Relaxed structures: FeGa5

In FeGa5, one Fe atom in 8 was replaced by Mn or Co. All runs used one cell of 48 atoms, in which the atoms and the lattice relaxed.

Mn substituting for Fe in FeGa5 (I4/mcm), 1 in 8, spin-polarized, relaxed in r2SCAN:
{"group": "I422", "cell": {"a": 8.978, "c": 19.084}, "sites": [["Fe", "2b", 0, 0, 0.5], ["Fe", "4c", 0, 0.5, 0], ["Fe", "4d", 0, 0.5, 0.25], ["Fe", "4e", 0, 0, 0.2509], ["Ga", "4e", 0, 0, 0.1261], ["Ga", "4e", 0, 0, 0.3754], ["Ga", "8f", 0, 0.5, 0.1249], ["Ga", "16k", 0.0965, 0.2497, 0.8013], ["Ga", "16k", 0.0967, 0.2524, 0.9479], ["Ga", "16k", 0.097, 0.2507, 0.448], ["Ga", "16k", 0.0982, 0.2504, 0.3028], ["Mn", "2a", 0, 0, 0]]}

Mn substituting for Fe in FeGa5 (I4/mcm), 1 in 8, spin-polarized, relaxed in PBEsol:
{"group": "I422", "cell": {"a": 8.872, "c": 18.923}, "sites": [["Fe", "2b", 0, 0, 0.5], ["Fe", "4c", 0, 0.5, 0], ["Fe", "4d", 0, 0.5, 0.25], ["Fe", "4e", 0, 0, 0.2507], ["Ga", "4e", 0, 0, 0.1261], ["Ga", "4e", 0, 0, 0.3752], ["Ga", "8f", 0, 0.5, 0.1252], ["Ga", "16k", 0.0944, 0.25, 0.4474], ["Ga", "16k", 0.0947, 0.25, 0.8014], ["Ga", "16k", 0.095, 0.2525, 0.9472], ["Ga", "16k", 0.0966, 0.2507, 0.3031], ["Mn", "2a", 0, 0, 0]]}

Co substituting for Fe in FeGa5 (I4/mcm), 1 in 8, spin-polarized, relaxed in r2SCAN:
{"group": "I422", "cell": {"a": 8.974, "c": 18.966}, "sites": [["Co", "2a", 0, 0, 0], ["Fe", "2b", 0, 0, 0.5], ["Fe", "4c", 0, 0.5, 0], ["Fe", "4d", 0, 0.5, 0.25], ["Fe", "4e", 0, 0, 0.2497], ["Ga", "4e", 0, 0, 0.124], ["Ga", "4e", 0, 0, 0.3749], ["Ga", "8f", 0, 0.5, 0.1249], ["Ga", "16k", 0.096, 0.2494, 0.3012], ["Ga", "16k", 0.0976, 0.2481, 0.948], ["Ga", "16k", 0.0979, 0.251, 0.4481], ["Ga", "16k", 0.098, 0.25, 0.8033]]}

Co substituting for Fe in FeGa5 (I4/mcm), 1 in 8, spin-polarized, relaxed in PBEsol:
{"group": "I422", "cell": {"a": 8.855, "c": 18.858}, "sites": [["Co", "2a", 0, 0, 0], ["Fe", "2b", 0, 0, 0.5], ["Fe", "4c", 0, 0.5, 0], ["Fe", "4d", 0, 0.5, 0.25], ["Fe", "4e", 0, 0, 0.2498], ["Ga", "4e", 0, 0, 0.1243], ["Ga", "4e", 0, 0, 0.375], ["Ga", "8f", 0, 0.5, 0.125], ["Ga", "16k", 0.0939, 0.2494, 0.8031], ["Ga", "16k", 0.0947, 0.2497, 0.3026], ["Ga", "16k", 0.0948, 0.2504, 0.4474], ["Ga", "16k", 0.0953, 0.2507, 0.9473]]}
